Relaxed structures from a DFT study of Fe on Al's site at the threading edge (a-type) dislocation in AlN (P63mc)

They can include metastable forms and reference structures, such as a clean host or a free molecule. Learned potentials proposed many of the starting structures, and made any amorphous part.

The defect in the dipole's cell (Al339FeN340, net moment 5 μB), relaxed in r2SCAN:
680
Lattice="26.4386 0 -0.0002 1.6211 26.9622 -0.0001 0 0 9.9566" pbc="T T T"
Al 23.453 19.037 0.025
Al 20.935 19.06 0.022
Al 20.373 21.9 0.015
Al 23.946 21.872 0.008
N 8.981 9.06 1.821
N 22.19 16.22 1.85
N 18.919 0.209 1.899
N 22.188 0.182 1.899
N 15.623 0.345 1.9
N 25.481 0.264 1.898
N 2.368 0.421 1.898
N 12.299 0.539 1.9
N 5.696 0.587 1.899
N 8.997 0.648 1.901
N 20.569 2.833 1.895
N 23.809 2.846 1.895
N 0.642 2.94 1.896
N 17.323 2.905 1.897
N 3.959 3.102 1.898
N 14.033 3.061 1.899
N 7.324 3.301 1.902
N 10.68 3.279 1.902
N 19.006 5.522 1.892
N 22.189 5.487 1.89
N 25.381 5.531 1.892
N 15.801 5.635 1.897
N 2.168 5.655 1.897
N 12.527 5.842 1.905
N 5.464 5.87 1.906
N 8.983 6.245 1.931
N 20.658 8.188 1.882
N 23.726 8.189 1.882
N 17.612 8.284 1.883
N 26.779 8.288 1.882
N 3.335 8.477 1.879
N 14.624 8.464 1.881
N 11.751 8.737 1.858
N 6.205 8.764 1.856
N 22.191 10.882 1.872
N 25.177 10.948 1.874
N 19.208 10.951 1.874
N 1.681 11.143 1.877
N 16.27 11.142 1.877
N 4.585 11.388 1.871
N 13.367 11.376 1.872
N 7.483 11.628 1.858
N 10.477 11.621 1.858
N 20.715 13.602 1.86
N 23.666 13.596 1.859
N 17.807 13.818 1.874
N 26.577 13.807 1.873
N 3.049 14.045 1.876
N 14.898 14.045 1.876
N 5.981 14.248 1.871
N 11.972 14.246 1.872
N 8.978 14.317 1.869
N 19.333 16.475 1.862
N 25.049 16.454 1.861
N 1.507 16.706 1.877
N 16.434 16.719 1.878
N 4.457 16.893 1.877
N 13.49 16.899 1.878
N 7.463 16.99 1.877
N 10.489 16.992 1.877
N 20.903 19.144 1.875
N 23.483 19.127 1.875
N 18.075 19.375 1.873
N 26.297 19.352 1.872
N 2.833 19.523 1.881
N 15.104 19.542 1.882
N 5.888 19.634 1.883
N 12.058 19.646 1.883
N 8.975 19.678 1.883
N 23.933 21.84 1.904
N 20.397 21.862 1.904
N 27.317 22.048 1.898
N 17.034 22.089 1.899
N 4.151 22.21 1.893
N 13.783 22.246 1.894
N 7.374 22.304 1.891
N 10.576 22.318 1.891
N 22.169 24.476 1.905
N 25.495 24.544 1.903
N 18.844 24.591 1.904
N 2.397 24.716 1.898
N 15.516 24.79 1.899
N 5.705 24.873 1.896
N 12.234 24.927 1.897
N 8.976 24.955 1.896
Al 22.187 17.957 2.442
Al 22.19 20.669 2.379
Al 18.933 2.016 2.475
Al 22.189 1.987 2.475
Al 25.461 2.064 2.475
Al 2.33 2.216 2.476
Al 15.652 2.15 2.475
Al 12.327 2.348 2.476
Al 5.669 2.392 2.476
Al 8.998 2.465 2.476
Al 20.589 4.631 2.476
Al 23.793 4.643 2.477
Al 0.581 4.734 2.478
Al 17.38 4.704 2.477
Al 3.855 4.892 2.48
Al 14.129 4.856 2.48
Al 7.223 5.098 2.497
Al 10.788 5.072 2.502
Al 19.104 7.318 2.479
Al 22.192 7.282 2.478
Al 25.284 7.326 2.479
Al 1.91 7.446 2.482
Al 16.049 7.43 2.482
Al 4.902 7.636 2.484
Al 13.061 7.614 2.484
Al 7.718 7.941 2.492
Al 10.229 7.919 2.49
Al 20.681 9.978 2.477
Al 23.702 9.979 2.477
Al 17.683 10.079 2.478
Al 26.705 10.082 2.478
Al 3.216 10.276 2.477
Al 14.738 10.266 2.477
Al 6.114 10.538 2.474
Al 11.839 10.518 2.473
Al 8.978 10.761 2.472
Al 19.208 12.734 2.474
Al 22.189 12.658 2.472
Al 25.175 12.73 2.474
Al 1.664 12.939 2.475
Al 16.285 12.941 2.475
Al 4.575 13.176 2.475
Al 13.374 13.168 2.475
Al 7.495 13.379 2.477
Al 10.459 13.375 2.477
Al 20.698 15.363 2.468
Al 23.678 15.356 2.468
Al 17.813 15.611 2.473
Al 26.57 15.597 2.473
Al 3.038 15.838 2.476
Al 14.908 15.841 2.476
Al 5.984 16.023 2.477
Al 11.966 16.022 2.477
Al 8.976 16.088 2.477
Al 24.961 18.233 2.468
Al 19.417 18.259 2.468
Al 1.4 18.5 2.476
Al 16.537 18.516 2.476
Al 4.391 18.678 2.476
Al 13.552 18.685 2.476
Al 7.442 18.772 2.476
Al 10.508 18.774 2.476
Al 18.629 21.114 2.451
Al 25.717 21.083 2.45
Al 2.571 21.295 2.468
Al 15.354 21.318 2.468
Al 5.789 21.417 2.472
Al 12.156 21.43 2.472
Al 8.977 21.463 2.473
Al 23.844 23.639 2.466
Al 20.487 23.66 2.465
Al 27.209 23.833 2.471
Al 17.133 23.879 2.471
Al 4.087 23.996 2.473
Al 13.843 24.037 2.473
Al 7.357 24.094 2.473
Al 10.597 24.11 2.474
Al 22.17 26.296 2.472
Al 18.869 26.402 2.473
Al 25.469 26.351 2.473
Al 2.358 26.51 2.474
Al 15.547 26.592 2.473
Al 5.683 26.669 2.474
Al 12.249 26.731 2.474
Al 8.977 26.757 2.474
N 7.688 7.846 4.344
N 10.261 7.83 4.344
N 8.977 10.73 4.33
N 20.683 15.333 4.337
N 23.691 15.326 4.337
N 22.186 17.898 4.303
N 19.414 18.221 4.346
N 24.964 18.193 4.344
N 18.932 2.036 4.386
N 22.19 2.007 4.385
N 25.462 2.088 4.385
N 2.331 2.245 4.386
N 15.649 2.173 4.388
N 5.673 2.42 4.391
N 12.321 2.374 4.392
N 8.997 2.489 4.392
N 20.591 4.643 4.38
N 17.383 4.716 4.382
N 23.793 4.657 4.38
N 0.577 4.751 4.382
N 3.85 4.913 4.386
N 14.132 4.874 4.387
N 7.235 5.127 4.394
N 10.767 5.106 4.394
N 19.109 7.315 4.371
N 22.192 7.282 4.371
N 25.279 7.326 4.371
N 1.896 7.438 4.369
N 16.063 7.419 4.37
N 4.87 7.61 4.363
N 13.092 7.587 4.365
N 20.678 9.968 4.365
N 23.705 9.969 4.365
N 17.677 10.062 4.366
N 26.711 10.066 4.365
N 14.733 10.244 4.367
N 3.221 10.255 4.366
N 6.118 10.508 4.355
N 11.835 10.489 4.356
N 22.189 12.643 4.356
N 19.193 12.713 4.359
N 25.188 12.71 4.358
N 1.679 12.917 4.364
N 16.269 12.917 4.365
N 13.36 13.145 4.364
N 4.589 13.154 4.363
N 7.502 13.36 4.353
N 10.451 13.354 4.354
N 17.8 15.586 4.361
N 26.583 15.573 4.359
N 3.047 15.819 4.366
N 14.898 15.821 4.367
N 5.991 16.01 4.364
N 11.958 16.008 4.364
N 8.976 16.077 4.363
N 1.391 18.485 4.37
N 16.545 18.499 4.371
N 4.387 18.672 4.373
N 13.555 18.677 4.373
N 7.441 18.77 4.372
N 10.509 18.771 4.372
N 22.187 20.722 4.412
N 18.64 21.12 4.396
N 25.701 21.09 4.396
N 2.56 21.306 4.387
N 15.365 21.327 4.387
N 5.785 21.429 4.382
N 12.161 21.439 4.382
N 8.977 21.473 4.38
N 20.485 23.686 4.392
N 23.843 23.663 4.392
N 17.132 23.902 4.389
N 27.208 23.859 4.388
N 4.087 24.021 4.386
N 7.358 24.115 4.384
N 10.598 24.128 4.384
N 13.843 24.057 4.386
N 22.169 26.316 4.391
N 18.866 26.426 4.39
N 25.471 26.376 4.389
N 2.361 26.54 4.387
N 15.542 26.619 4.389
N 5.686 26.698 4.387
N 8.979 26.781 4.387
N 12.246 26.754 4.388
Al 12.538 5.849 4.94
Al 5.449 5.878 4.939
Al 8.978 6.302 4.862
Al 8.98 9.001 4.942
Al 22.189 16.19 4.938
Al 23.447 19.032 4.949
Al 20.94 19.054 4.947
Al 18.916 0.233 4.963
Al 22.19 0.206 4.963
Al 25.485 0.293 4.963
Al 15.618 0.371 4.963
Al 2.371 0.452 4.963
Al 5.698 0.612 4.962
Al 12.295 0.563 4.961
Al 8.996 0.669 4.96
Al 17.322 2.925 4.962
Al 20.569 2.852 4.963
Al 23.81 2.867 4.962
Al 0.642 2.966 4.961
Al 3.958 3.129 4.959
Al 14.032 3.084 4.959
Al 7.323 3.326 4.953
Al 10.678 3.306 4.953
Al 19.01 5.531 4.961
Al 22.19 5.498 4.962
Al 25.378 5.543 4.96
Al 15.811 5.644 4.957
Al 2.158 5.666 4.956
Al 20.659 8.186 4.964
Al 23.725 8.188 4.964
Al 17.615 8.275 4.965
Al 26.776 8.282 4.964
Al 14.631 8.447 4.965
Al 3.328 8.462 4.964
Al 6.209 8.727 4.956
Al 11.747 8.702 4.956
Al 19.201 10.937 4.965
Al 22.191 10.871 4.965
Al 25.184 10.935 4.965
Al 1.69 11.123 4.965
Al 16.26 11.121 4.965
Al 4.596 11.364 4.963
Al 13.355 11.352 4.963
Al 7.494 11.599 4.961
Al 10.465 11.592 4.961
Al 20.707 13.583 4.965
Al 23.673 13.578 4.965
Al 17.793 13.794 4.963
Al 26.591 13.784 4.963
Al 3.064 14.023 4.964
Al 14.883 14.022 4.964
Al 5.993 14.228 4.965
Al 11.959 14.225 4.965
Al 8.978 14.301 4.964
Al 19.33 16.441 4.96
Al 25.051 16.42 4.961
Al 1.512 16.685 4.966
Al 16.43 16.697 4.966
Al 4.462 16.878 4.968
Al 13.484 16.882 4.968
Al 7.465 16.981 4.967
Al 10.486 16.982 4.967
Al 18.109 19.347 4.977
Al 26.261 19.324 4.977
Al 2.817 19.514 4.972
Al 15.119 19.531 4.972
Al 5.883 19.634 4.969
Al 12.063 19.643 4.969
Al 8.975 19.678 4.968
Al 20.374 21.895 4.996
Al 23.946 21.867 4.99
Al 17.037 22.106 4.969
Al 27.312 22.068 4.969
Al 4.148 22.227 4.967
Al 7.373 22.318 4.966
Al 10.577 22.33 4.966
Al 13.786 22.258 4.967
Al 22.168 24.499 4.966
Al 18.838 24.617 4.966
Al 25.499 24.571 4.966
Al 2.399 24.745 4.966
Al 15.513 24.813 4.965
Al 5.707 24.898 4.965
Al 12.233 24.947 4.964
Al 8.977 24.975 4.964
N 11.751 8.737 6.836
N 6.205 8.764 6.834
N 8.981 9.06 6.8
N 4.585 11.388 6.85
N 7.483 11.628 6.836
N 10.477 11.621 6.836
N 20.71 13.592 6.842
N 23.671 13.586 6.841
N 5.981 14.248 6.849
N 11.972 14.246 6.85
N 8.978 14.317 6.848
N 22.19 16.154 6.78
N 19.336 16.472 6.844
N 25.045 16.452 6.842
N 20.892 19.194 6.801
N 23.491 19.174 6.801
N 18.919 0.21 6.878
N 22.189 0.182 6.877
N 15.622 0.345 6.878
N 25.482 0.264 6.877
N 2.368 0.421 6.876
N 12.299 0.538 6.879
N 5.696 0.586 6.877
N 8.997 0.648 6.879
N 20.569 2.833 6.873
N 23.809 2.846 6.873
N 0.642 2.94 6.874
N 17.323 2.905 6.875
N 3.959 3.102 6.876
N 14.033 3.061 6.877
N 7.324 3.301 6.88
N 10.68 3.279 6.88
N 19.006 5.521 6.87
N 22.189 5.487 6.869
N 25.382 5.531 6.87
N 15.801 5.635 6.875
N 2.169 5.654 6.876
N 12.527 5.842 6.884
N 5.464 5.87 6.884
N 8.983 6.245 6.91
N 20.658 8.187 6.86
N 23.726 8.188 6.86
N 17.612 8.282 6.861
N 26.779 8.287 6.861
N 3.335 8.477 6.858
N 14.624 8.464 6.859
N 19.207 10.948 6.852
N 22.191 10.879 6.85
N 25.178 10.945 6.852
N 1.681 11.142 6.855
N 16.269 11.142 6.856
N 13.367 11.376 6.851
N 17.807 13.817 6.852
N 26.578 13.807 6.851
N 3.05 14.044 6.854
N 14.897 14.045 6.855
N 1.506 16.705 6.854
N 16.436 16.718 6.855
N 4.456 16.893 6.856
N 13.49 16.899 6.856
N 7.462 16.99 6.855
N 10.489 16.992 6.855
N 26.286 19.347 6.856
N 18.086 19.371 6.858
N 2.828 19.522 6.86
N 15.108 19.541 6.86
N 5.886 19.634 6.861
N 12.059 19.645 6.861
N 8.975 19.677 6.861
N 23.931 21.847 6.888
N 20.399 21.87 6.888
N 27.315 22.046 6.876
N 17.035 22.087 6.877
N 4.151 22.209 6.871
N 13.783 22.245 6.872
N 7.374 22.304 6.87
N 10.576 22.318 6.87
N 22.169 24.479 6.882
N 25.495 24.545 6.881
N 18.843 24.592 6.882
N 2.397 24.716 6.876
N 15.517 24.789 6.877
N 5.705 24.873 6.874
N 12.234 24.927 6.875
N 8.976 24.955 6.874
Al 22.189 12.655 7.449
Al 23.678 15.348 7.448
Al 20.698 15.356 7.448
Fe 22.186 17.943 7.437
Al 24.937 18.23 7.445
Al 19.44 18.257 7.445
Al 22.188 20.681 7.354
Al 18.63 21.115 7.43
Al 25.715 21.083 7.429
Al 2.569 21.294 7.446
Al 15.356 21.318 7.447
Al 23.844 23.646 7.445
Al 20.487 23.668 7.445
Al 27.209 23.832 7.449
Al 17.134 23.879 7.449
Al 18.933 2.017 7.453
Al 22.189 1.988 7.453
Al 25.461 2.064 7.454
Al 2.33 2.216 7.454
Al 15.652 2.15 7.454
Al 12.327 2.348 7.454
Al 5.669 2.392 7.454
Al 8.998 2.465 7.454
Al 20.589 4.631 7.455
Al 23.794 4.642 7.455
Al 0.581 4.734 7.456
Al 17.38 4.704 7.455
Al 3.855 4.892 7.458
Al 14.129 4.856 7.458
Al 7.223 5.098 7.475
Al 10.788 5.072 7.481
Al 19.104 7.317 7.458
Al 22.192 7.281 7.457
Al 25.284 7.326 7.458
Al 1.911 7.446 7.46
Al 16.049 7.43 7.46
Al 4.902 7.636 7.462
Al 13.061 7.614 7.462
Al 7.718 7.941 7.471
Al 10.229 7.918 7.468
Al 20.68 9.976 7.455
Al 23.703 9.977 7.455
Al 17.682 10.077 7.457
Al 26.706 10.08 7.457
Al 3.216 10.276 7.456
Al 14.738 10.266 7.456
Al 6.114 10.538 7.452
Al 11.839 10.518 7.452
Al 8.978 10.761 7.45
Al 19.204 12.729 7.454
Al 25.178 12.725 7.453
Al 1.665 12.939 7.453
Al 16.284 12.941 7.453
Al 4.576 13.176 7.453
Al 13.374 13.168 7.453
Al 7.495 13.38 7.455
Al 10.459 13.375 7.455
Al 17.813 15.611 7.451
Al 26.569 15.597 7.451
Al 3.037 15.838 7.454
Al 14.909 15.841 7.454
Al 5.983 16.023 7.456
Al 11.966 16.022 7.456
Al 8.976 16.088 7.456
Al 1.394 18.497 7.454
Al 16.542 18.513 7.454
Al 4.388 18.678 7.454
Al 13.554 18.685 7.454
Al 7.441 18.772 7.454
Al 10.509 18.774 7.454
Al 5.789 21.417 7.45
Al 12.156 21.43 7.451
Al 8.977 21.463 7.451
Al 4.086 23.995 7.451
Al 13.843 24.037 7.451
Al 7.357 24.094 7.452
Al 10.597 24.11 7.452
Al 22.17 26.298 7.45
Al 18.869 26.403 7.451
Al 25.47 26.352 7.451
Al 2.358 26.509 7.452
Al 15.547 26.592 7.452
Al 5.683 26.668 7.452
Al 12.249 26.73 7.452
Al 8.977 26.757 7.452
N 19.109 7.315 9.35
N 22.192 7.283 9.349
N 25.279 7.326 9.349
N 1.896 7.438 9.348
N 16.063 7.419 9.349
N 4.87 7.61 9.342
N 13.092 7.588 9.343
N 7.688 7.846 9.322
N 10.261 7.831 9.322
N 20.678 9.967 9.343
N 23.705 9.969 9.343
N 17.676 10.062 9.345
N 26.711 10.067 9.344
N 14.733 10.244 9.345
N 3.221 10.256 9.344
N 6.118 10.508 9.333
N 11.835 10.489 9.334
N 8.977 10.731 9.308
N 22.189 12.641 9.334
N 19.192 12.713 9.338
N 25.189 12.71 9.337
N 1.679 12.918 9.343
N 16.27 12.919 9.344
N 13.361 13.145 9.342
N 4.589 13.154 9.341
N 7.502 13.36 9.331
N 10.451 13.354 9.332
N 20.691 15.336 9.323
N 23.684 15.329 9.323
N 17.803 15.589 9.339
N 26.579 15.576 9.338
N 3.046 15.819 9.345
N 14.899 15.821 9.345
N 5.99 16.01 9.342
N 11.959 16.008 9.343
N 8.976 16.077 9.341
N 19.425 18.233 9.323
N 24.953 18.206 9.321
N 1.391 18.484 9.347
N 16.545 18.498 9.348
N 18.932 2.036 9.364
N 22.19 2.008 9.363
N 25.463 2.089 9.363
N 2.332 2.245 9.365
N 15.648 2.174 9.366
N 5.673 2.42 9.369
N 12.32 2.374 9.37
N 8.997 2.489 9.37
N 20.591 4.643 9.358
N 17.383 4.716 9.361
N 23.793 4.657 9.358
N 0.577 4.752 9.36
N 3.85 4.913 9.365
N 14.132 4.874 9.366
N 7.235 5.127 9.373
N 10.767 5.106 9.372
N 22.186 17.902 9.372
N 4.387 18.672 9.351
N 13.556 18.677 9.351
N 7.441 18.77 9.35
N 10.509 18.771 9.35
N 22.185 20.721 9.401
N 18.64 21.124 9.373
N 25.701 21.094 9.374
N 2.559 21.306 9.365
N 15.365 21.327 9.365
N 5.785 21.429 9.36
N 12.161 21.439 9.36
N 8.977 21.473 9.358
N 20.485 23.691 9.371
N 23.843 23.668 9.371
N 17.132 23.903 9.367
N 27.208 23.86 9.366
N 4.087 24.021 9.364
N 7.358 24.115 9.362
N 10.598 24.128 9.362
N 13.843 24.057 9.364
N 22.169 26.318 9.369
N 18.865 26.427 9.368
N 25.471 26.377 9.367
N 2.361 26.54 9.365
N 15.542 26.619 9.367
N 5.686 26.698 9.366
N 8.979 26.781 9.366
N 12.246 26.754 9.366
Al 8.978 6.302 9.84
Al 18.916 0.234 9.942
Al 22.19 0.207 9.942
Al 25.485 0.294 9.941
Al 15.617 0.372 9.941
Al 2.371 0.452 9.941
Al 5.698 0.612 9.94
Al 12.295 0.563 9.94
Al 8.996 0.669 9.939
Al 17.322 2.926 9.94
Al 20.569 2.852 9.941
Al 23.811 2.867 9.941
Al 0.642 2.966 9.94
Al 3.958 3.129 9.938
Al 14.032 3.084 9.938
Al 7.323 3.326 9.932
Al 10.678 3.306 9.931
Al 19.01 5.531 9.939
Al 22.19 5.498 9.94
Al 25.378 5.543 9.939
Al 15.811 5.644 9.935
Al 2.158 5.666 9.935
Al 12.538 5.849 9.919
Al 5.449 5.878 9.917
Al 20.659 8.186 9.942
Al 23.725 8.188 9.942
Al 17.615 8.275 9.943
Al 26.776 8.282 9.943
Al 14.631 8.448 9.943
Al 3.328 8.462 9.943
Al 6.209 8.727 9.934
Al 11.747 8.702 9.934
Al 8.979 9.001 9.92
Al 19.201 10.937 9.944
Al 22.191 10.871 9.943
Al 25.184 10.935 9.944
Al 1.69 11.124 9.943
Al 16.26 11.122 9.943
Al 4.597 11.364 9.941
Al 13.355 11.352 9.941
Al 7.494 11.599 9.939
Al 10.465 11.592 9.939
Al 20.707 13.582 9.94
Al 23.673 13.576 9.941
Al 17.794 13.796 9.941
Al 26.591 13.786 9.941
Al 3.064 14.023 9.943
Al 14.883 14.022 9.943
Al 5.993 14.228 9.943
Al 11.959 14.225 9.944
Al 8.978 14.301 9.942
Al 19.334 16.448 9.936
Al 25.048 16.427 9.937
Al 1.511 16.685 9.945
Al 16.431 16.697 9.945
Al 4.462 16.878 9.947
Al 13.484 16.882 9.947
Al 7.465 16.981 9.946
Al 10.486 16.982 9.946
Al 26.264 19.327 9.948
Al 18.107 19.35 9.949
Al 2.817 19.514 9.95
Al 15.119 19.531 9.95
Al 5.883 19.634 9.947
Al 12.063 19.643 9.947
Al 8.975 19.678 9.946
Al 17.036 22.108 9.949
Al 27.312 22.07 9.949
Al 4.148 22.227 9.946
Al 7.373 22.318 9.944
Al 10.577 22.33 9.944
Al 13.786 22.258 9.945
Al 22.168 24.501 9.945
Al 18.837 24.618 9.945
Al 25.499 24.573 9.945
Al 2.399 24.746 9.944
Al 15.513 24.814 9.943
Al 5.707 24.898 9.943
Al 12.233 24.947 9.942
Al 8.977 24.975 9.942
Al 22.189 16.186 9.95
